Relaxed structures from a DFT study of Sc on Hf's site at the I2 stacking fault on (0001) in Hf (P63/mmc)

They can include metastable forms and reference structures, such as a clean host or a free molecule. Learned potentials proposed many of the starting structures, and made any amorphous part.

A guest at one site (Hf119Sc), relaxed in r2SCAN:
120
Lattice="9.5955 -5.54 0 0 11.08 0 -1.5993 -0.9233 25.3368" pbc="T T T"
Hf 6.395 -3.691 2.473
Hf 1.596 -0.92 2.475
Hf 4.799 -0.925 2.474
Hf 7.999 -0.921 2.474
Hf 0.001 1.843 2.475
Hf 3.202 1.849 2.473
Hf 6.396 1.848 2.474
Hf 1.598 4.619 2.474
Hf 4.799 4.615 2.474
Hf 8.001 4.619 2.475
Hf 0.001 7.384 2.473
Hf 3.202 7.388 2.474
Hf 4.796 -2.77 4.995
Hf 7.995 -2.77 4.991
Hf -0.001 0 5.013
Hf 3.198 0 4.991
Hf 6.396 0 4.991
Hf 1.599 2.77 4.991
Hf 4.798 2.77 4.996
Hf 7.995 2.769 4.991
Hf -0.001 5.539 4.995
Hf 3.198 5.54 4.991
Hf 6.395 5.54 4.991
Hf 1.598 8.309 4.991
Hf 6.404 -3.696 7.524
Hf 1.617 -0.932 7.511
Hf 4.802 -0.919 7.527
Hf 7.992 -0.922 7.527
Hf 3.194 1.844 7.524
Hf 6.4 1.843 7.527
Hf 0.001 1.866 7.511
Hf 1.605 4.618 7.527
Hf 4.796 4.621 7.527
Hf 7.98 4.607 7.512
Hf 0.001 7.394 7.524
Hf 3.197 7.383 7.527
Hf 4.797 -2.77 10.069
Hf 7.985 -2.754 10.075
Sc 0 0 10.063
Hf 3.218 0.001 10.075
Hf 6.396 -0.001 10.074
Hf 1.609 2.786 10.075
Hf 4.797 2.77 10.069
Hf 7.987 2.752 10.074
Hf -0.001 5.54 10.069
Hf 3.198 5.54 10.074
Hf 6.377 5.54 10.074
Hf 1.608 8.292 10.075
Hf 3.201 -1.847 12.641
Hf 6.396 -1.847 12.639
Hf 4.798 0.925 12.639
Hf 7.998 0.924 12.639
Hf 0.001 3.695 12.641
Hf 3.2 3.693 12.639
Hf 6.396 3.693 12.641
Hf 1.598 6.463 12.639
Hf 4.799 6.465 12.639
Hf 7.983 -4.609 12.662
Hf 1.614 0.932 12.661
Hf 0 9.218 12.662
Hf 6.395 -3.693 15.183
Hf 1.599 -0.924 15.182
Hf 4.796 -0.922 15.183
Hf 7.994 -0.925 15.183
Hf -0.001 1.847 15.182
Hf 3.199 1.847 15.183
Hf 6.398 1.846 15.183
Hf 1.599 4.615 15.183
Hf 4.797 4.618 15.183
Hf 7.994 4.616 15.183
Hf -0.001 7.384 15.183
Hf 3.196 7.386 15.183
Hf 7.997 -4.616 17.722
Hf 3.199 -1.846 17.719
Hf 6.397 -1.846 17.719
Hf 1.6 0.924 17.722
Hf 4.799 0.924 17.719
Hf 7.997 0.923 17.719
Hf 0.001 3.694 17.719
Hf 3.2 3.694 17.719
Hf 6.399 3.694 17.719
Hf 1.6 6.463 17.719
Hf 4.798 6.464 17.719
Hf 0.001 9.234 17.722
Hf 6.396 -3.694 20.237
Hf 1.598 -0.924 20.237
Hf 4.797 -0.924 20.236
Hf 7.995 -0.924 20.236
Hf -0.001 1.846 20.237
Hf 3.198 1.846 20.237
Hf 6.396 1.846 20.236
Hf 1.598 4.616 20.236
Hf 4.797 4.616 20.236
Hf 7.995 4.616 20.238
Hf -0.001 7.386 20.237
Hf 3.197 7.386 20.236
Hf 7.997 -4.615 22.766
Hf 3.2 -1.846 22.765
Hf 6.397 -1.847 22.764
Hf 1.6 0.924 22.765
Hf 4.799 0.923 22.764
Hf 7.997 0.925 22.764
Hf 0.001 3.694 22.765
Hf 3.199 3.695 22.764
Hf 6.397 3.693 22.766
Hf 1.599 6.463 22.764
Hf 4.799 6.463 22.764
Hf 0.001 9.233 22.766
Hf 6.396 -3.694 25.284
Hf 1.598 -0.924 25.284
Hf 4.797 -0.924 25.284
Hf 7.995 -0.924 25.281
Hf -0.001 1.846 25.284
Hf 3.198 1.846 25.282
Hf 6.396 1.846 25.284
Hf 1.599 4.616 25.284
Hf 4.797 4.616 25.284
Hf 7.995 4.616 25.283
Hf -0.001 7.386 25.284
Hf 3.198 7.386 25.281

A guest at one site (Hf119Sc), relaxed in r2SCAN:
120
Lattice="9.5955 -5.54 0 0 11.08 0 -1.5993 -0.9233 25.3368" pbc="T T T"
Hf 6.398 -3.693 2.471
Hf 1.602 -0.922 2.472
Hf 4.797 -0.922 2.472
Hf 7.997 -0.923 2.477
Hf 0.002 1.848 2.472
Hf 3.199 1.847 2.499
Hf 6.397 1.848 2.472
Hf 1.6 4.616 2.472
Hf 4.799 4.616 2.472
Hf 7.998 4.617 2.477
Hf 0.001 7.387 2.471
Hf 3.199 7.387 2.477
Hf 4.801 -2.771 4.989
Hf 7.993 -2.774 4.989
Hf 0.005 0.003 4.99
Hf 3.198 -0.022 4.993
Hf 6.39 0.002 4.99
Hf 1.58 2.78 4.993
Hf 4.815 2.78 4.993
Hf 7.997 2.766 4.989
Hf 0.001 5.543 4.989
Hf 3.197 5.533 4.99
Hf 6.394 5.543 4.989
Hf 1.594 8.31 4.989
Hf 6.398 -3.693 7.531
Hf 1.586 -0.933 7.529
Hf 4.813 -0.933 7.529
Hf 8.002 -0.925 7.528
Hf -0.015 1.84 7.529
Sc 3.199 1.847 7.521
Hf 6.414 1.84 7.529
Hf 1.598 4.634 7.529
Hf 4.8 4.634 7.529
Hf 7.993 4.615 7.528
Hf 0.001 7.387 7.531
Hf 3.2 7.393 7.528
Hf 4.798 -2.773 10.076
Hf 7.993 -2.77 10.076
Hf -0.001 -0.001 10.075
Hf 3.198 -0.019 10.078
Hf 6.397 -0.001 10.075
Hf 1.583 2.779 10.078
Hf 4.814 2.779 10.078
Hf 7.998 2.77 10.076
Hf -0.002 5.541 10.076
Hf 3.198 5.54 10.075
Hf 6.398 5.542 10.076
Hf 1.598 8.307 10.076
Hf 7.998 -4.615 12.64
Hf 3.199 -1.844 12.637
Hf 6.396 -1.846 12.64
Hf 1.601 0.924 12.637
Hf 4.797 0.924 12.637
Hf 7.996 0.925 12.64
Hf 0.002 3.692 12.637
Hf 3.199 3.692 12.637
Hf 6.396 3.693 12.637
Hf 1.599 6.462 12.64
Hf 4.799 6.462 12.64
Hf 0.002 9.234 12.64
Hf 6.396 -3.694 15.185
Hf 1.598 -0.923 15.183
Hf 4.797 -0.923 15.182
Hf 7.995 -0.924 15.184
Hf 0 1.846 15.183
Hf 3.197 1.846 15.181
Hf 6.395 1.846 15.183
Hf 1.599 4.616 15.182
Hf 4.796 4.615 15.183
Hf 7.995 4.616 15.184
Hf -0.001 7.386 15.185
Hf 3.197 7.386 15.184
Hf 7.998 -4.616 17.718
Hf 3.199 -1.846 17.718
Hf 6.398 -1.846 17.719
Hf 1.6 0.924 17.719
Hf 4.799 0.924 17.718
Hf 7.997 0.924 17.718
Hf 0.001 3.694 17.718
Hf 3.2 3.694 17.718
Hf 6.398 3.694 17.719
Hf 1.6 6.463 17.719
Hf 4.799 6.463 17.718
Hf 0.001 9.234 17.718
Hf 6.396 -3.695 20.236
Hf 1.598 -0.924 20.237
Hf 4.796 -0.923 20.236
Hf 7.996 -0.924 20.237
Hf -0.001 1.846 20.237
Hf 3.198 1.846 20.237
Hf 6.396 1.845 20.236
Hf 1.598 4.615 20.236
Hf 4.796 4.616 20.236
Hf 7.996 4.616 20.237
Hf -0.002 7.387 20.236
Hf 3.198 7.387 20.237
Hf 7.998 -4.616 22.766
Hf 3.198 -1.846 22.766
Hf 6.398 -1.846 22.763
Hf 1.6 0.924 22.764
Hf 4.798 0.924 22.766
Hf 7.997 0.924 22.765
Hf 0.001 3.693 22.766
Hf 3.199 3.693 22.766
Hf 6.398 3.694 22.763
Hf 1.6 6.463 22.763
Hf 4.799 6.464 22.765
Hf 0.001 9.234 22.766
Hf 6.397 -3.691 25.282
Hf 1.598 -0.918 25.286
Hf 4.799 -0.925 25.282
Hf 7.993 -0.925 25.282
Hf 0.004 1.843 25.286
Hf 3.193 1.843 25.286
Hf 6.396 1.849 25.282
Hf 1.598 4.619 25.282
Hf 4.799 4.615 25.282
Hf 7.993 4.615 25.283
Hf 0.002 7.385 25.282
Hf 3.195 7.385 25.282

A guest at one site (Hf119Sc), relaxed in r2SCAN:
120
Lattice="9.5955 -5.54 0 0 11.08 0 -1.5993 -0.9233 25.3368" pbc="T T T"
Hf 6.398 -3.693 2.475
Hf 1.592 -0.93 2.475
Hf 4.807 -0.93 2.475
Hf 7.998 -0.923 2.475
Hf -0.01 1.844 2.475
Sc 3.199 1.847 2.476
Hf 6.409 1.844 2.475
Hf 1.598 4.628 2.475
Hf 4.801 4.628 2.475
Hf 7.997 4.617 2.475
Hf 0.001 7.387 2.475
Hf 3.2 7.388 2.475
Hf 4.799 -2.771 4.996
Hf 7.994 -2.772 4.996
Hf 0.005 0.003 4.996
Hf 3.198 -0.018 4.996
Hf 6.391 0.002 4.996
Hf 1.583 2.778 4.996
Hf 4.812 2.778 4.996
Hf 7.997 2.768 4.996
Hf -0.001 5.541 4.996
Hf 3.197 5.533 4.996
Hf 6.396 5.541 4.996
Hf 1.596 8.309 4.996
Hf 6.398 -3.693 7.531
Hf 1.601 -0.922 7.53
Hf 4.798 -0.923 7.531
Hf 7.996 -0.922 7.529
Hf 0.002 1.848 7.53
Hf 3.2 1.847 7.506
Hf 6.398 1.848 7.53
Hf 1.6 4.617 7.531
Hf 4.799 4.617 7.53
Hf 7.998 4.618 7.529
Hf 0.001 7.387 7.531
Hf 3.2 7.386 7.529
Hf 4.797 -2.771 10.073
Hf 7.995 -2.77 10.073
Hf -0.002 -0.001 10.075
Hf 3.198 0.003 10.071
Hf 6.398 -0.001 10.074
Hf 1.602 2.768 10.071
Hf 4.795 2.768 10.07
Hf 7.996 2.77 10.074
Hf -0.001 5.54 10.073
Hf 3.198 5.542 10.074
Hf 6.397 5.54 10.074
Hf 1.599 8.309 10.073
Hf 7.997 -4.617 12.64
Hf 3.199 -1.846 12.638
Hf 6.398 -1.846 12.64
Hf 1.6 0.924 12.639
Hf 4.798 0.924 12.638
Hf 7.997 0.923 12.639
Hf 0.001 3.693 12.638
Hf 3.199 3.693 12.638
Hf 6.397 3.693 12.639
Hf 1.6 6.464 12.64
Hf 4.798 6.464 12.639
Hf 0 9.234 12.64
Hf 6.396 -3.695 15.183
Hf 1.598 -0.924 15.183
Hf 4.796 -0.923 15.182
Hf 7.996 -0.924 15.183
Hf -0.001 1.846 15.183
Hf 3.198 1.846 15.183
Hf 6.396 1.845 15.182
Hf 1.598 4.615 15.182
Hf 4.796 4.616 15.182
Hf 7.995 4.616 15.183
Hf -0.002 7.386 15.183
Hf 3.198 7.387 15.183
Hf 7.998 -4.616 17.719
Hf 3.199 -1.846 17.719
Hf 6.398 -1.846 17.717
Hf 1.6 0.924 17.718
Hf 4.798 0.924 17.719
Hf 7.997 0.924 17.718
Hf 0.001 3.693 17.719
Hf 3.2 3.693 17.719
Hf 6.398 3.694 17.716
Hf 1.6 6.464 17.717
Hf 4.799 6.464 17.718
Hf 0.001 9.234 17.719
Hf 6.396 -3.692 20.235
Hf 1.598 -0.919 20.238
Hf 4.799 -0.925 20.235
Hf 7.993 -0.925 20.235
Hf 0.003 1.844 20.238
Hf 3.193 1.844 20.239
Hf 6.396 1.848 20.235
Hf 1.598 4.618 20.235
Hf 4.799 4.615 20.235
Hf 7.993 4.615 20.235
Hf 0.001 7.385 20.235
Hf 3.196 7.385 20.235
Hf 7.998 -4.615 22.762
Hf 3.198 -1.846 22.762
Hf 6.397 -1.846 22.766
Hf 1.6 0.924 22.789
Hf 4.798 0.925 22.762
Hf 7.997 0.924 22.761
Hf 0 3.693 22.762
Hf 3.2 3.693 22.762
Hf 6.399 3.694 22.766
Hf 1.6 6.463 22.766
Hf 4.799 6.464 22.761
Hf 0.002 9.234 22.762
Hf 6.395 -3.696 25.281
Hf -1.594 -0.92 25.28
Hf 1.598 -0.942 25.281
Hf 4.791 -0.92 25.28
Hf 7.997 -0.922 25.28
Hf 6.397 1.844 25.281
Hf -0.017 1.855 25.281
Hf 3.213 1.855 25.281
Hf 1.598 4.609 25.28
Hf 4.796 4.618 25.281
Hf -0.003 7.386 25.281
Hf 3.2 7.386 25.28

A guest at one site (Hf119Sc), relaxed in r2SCAN:
120
Lattice="9.5955 -5.54 0 0 11.08 0 -1.5993 -0.9233 25.3368" pbc="T T T"
Hf 6.404 -3.696 2.478
Hf 1.617 -0.932 2.478
Hf 4.8 -0.921 2.478
Hf 7.995 -0.922 2.478
Hf 3.194 1.844 2.478
Hf 6.399 1.845 2.478
Hf 0.001 1.866 2.478
Hf 1.603 4.617 2.478
Hf 4.798 4.619 2.478
Hf 7.982 4.608 2.478
Hf 0.001 7.394 2.478
Hf 3.199 7.385 2.478
Hf 4.798 -2.771 4.992
Hf 7.996 -2.771 4.996
Hf -0.001 0 4.969
Hf 3.197 -0.001 4.996
Hf 6.396 0 4.997
Hf 1.597 2.77 4.996
Hf 4.796 2.769 4.992
Hf 7.995 2.77 4.996
Hf -0.001 5.54 4.992
Hf 3.198 5.539 4.997
Hf 6.396 5.539 4.996
Hf 1.599 8.31 4.996
Hf 6.396 -3.692 7.53
Hf 1.597 -0.921 7.527
Hf 4.799 -0.925 7.53
Hf 7.999 -0.921 7.53
Hf 0.001 1.843 7.527
Hf 3.202 1.848 7.53
Hf 6.396 1.848 7.53
Hf 1.599 4.619 7.53
Hf 4.799 4.615 7.53
Hf 8.001 4.619 7.527
Hf 0.001 7.385 7.53
Hf 3.202 7.388 7.53
Hf 4.797 -2.771 10.074
Hf 7.996 -2.771 10.072
Hf -0.001 0 10.072
Hf 3.198 0 10.072
Hf 6.396 0 10.073
Hf 1.598 2.769 10.072
Hf 4.796 2.769 10.074
Hf 7.996 2.77 10.072
Hf -0.001 5.54 10.074
Hf 3.198 5.54 10.073
Hf 6.396 5.54 10.072
Hf 1.598 8.31 10.072
Hf 7.996 -4.616 12.639
Hf 3.199 -1.846 12.639
Hf 6.397 -1.847 12.639
Hf 1.599 0.923 12.638
Hf 4.798 0.923 12.639
Hf 7.996 0.924 12.639
Hf 0.001 3.693 12.639
Hf 3.199 3.694 12.639
Hf 6.397 3.694 12.64
Hf 1.599 6.464 12.639
Hf 4.798 6.463 12.639
Hf 0 9.233 12.639
Hf 6.396 -3.694 15.183
Hf 1.597 -0.924 15.183
Hf 4.797 -0.924 15.183
Hf 7.995 -0.924 15.182
Hf -0.002 1.846 15.183
Hf 3.197 1.846 15.182
Hf 6.395 1.846 15.184
Hf 1.598 4.616 15.183
Hf 4.797 4.615 15.184
Hf 7.995 4.616 15.183
Hf -0.001 7.387 15.183
Hf 3.198 7.386 15.182
Hf 7.997 -4.621 17.721
Hf 3.199 -1.848 17.717
Hf 6.4 -1.845 17.717
Hf 1.602 0.925 17.717
Hf 4.797 0.925 17.717
Hf 7.997 0.922 17.717
Hf -0.001 3.695 17.717
Hf 3.2 3.692 17.717
Hf 6.402 3.696 17.721
Hf 1.602 6.465 17.717
Hf 4.797 6.465 17.717
Hf -0.003 9.236 17.721
Hf 6.397 -3.694 20.233
Hf 1.598 -0.925 20.234
Hf 4.797 -0.924 20.233
Hf 7.995 -0.923 20.237
Hf -0.002 1.846 20.234
Hf 3.197 1.846 20.238
Hf 6.396 1.847 20.234
Hf 1.598 4.616 20.233
Hf 4.797 4.615 20.234
Hf -0.001 7.387 20.233
Hf 3.199 7.386 20.237
Hf 7.995 4.616 20.26
Hf 7.997 -4.598 22.762
Hf 3.201 -1.844 22.762
Hf 6.396 -1.846 22.761
Hf 1.594 0.92 22.762
Hf 4.8 0.922 22.762
Hf 7.997 0.931 22.762
Hf 0.003 3.694 22.762
Hf 3.198 3.696 22.762
Hf 6.382 3.685 22.763
Hf 1.599 6.462 22.761
Hf 4.805 6.46 22.762
Hf 0.017 9.225 22.762
Hf 6.388 -3.686 25.283
Hf 1.609 -0.921 25.283
Hf 4.797 -0.924 25.284
Hf 7.996 -0.924 25.283
Hf 3.198 1.847 25.283
Hf 6.394 1.836 25.283
Hf 0.007 1.854 25.283
Hf 1.599 4.616 25.284
Hf 4.787 4.62 25.283
Sc 7.996 4.617 25.284
Hf 0.002 7.376 25.283
Hf 3.197 7.387 25.283
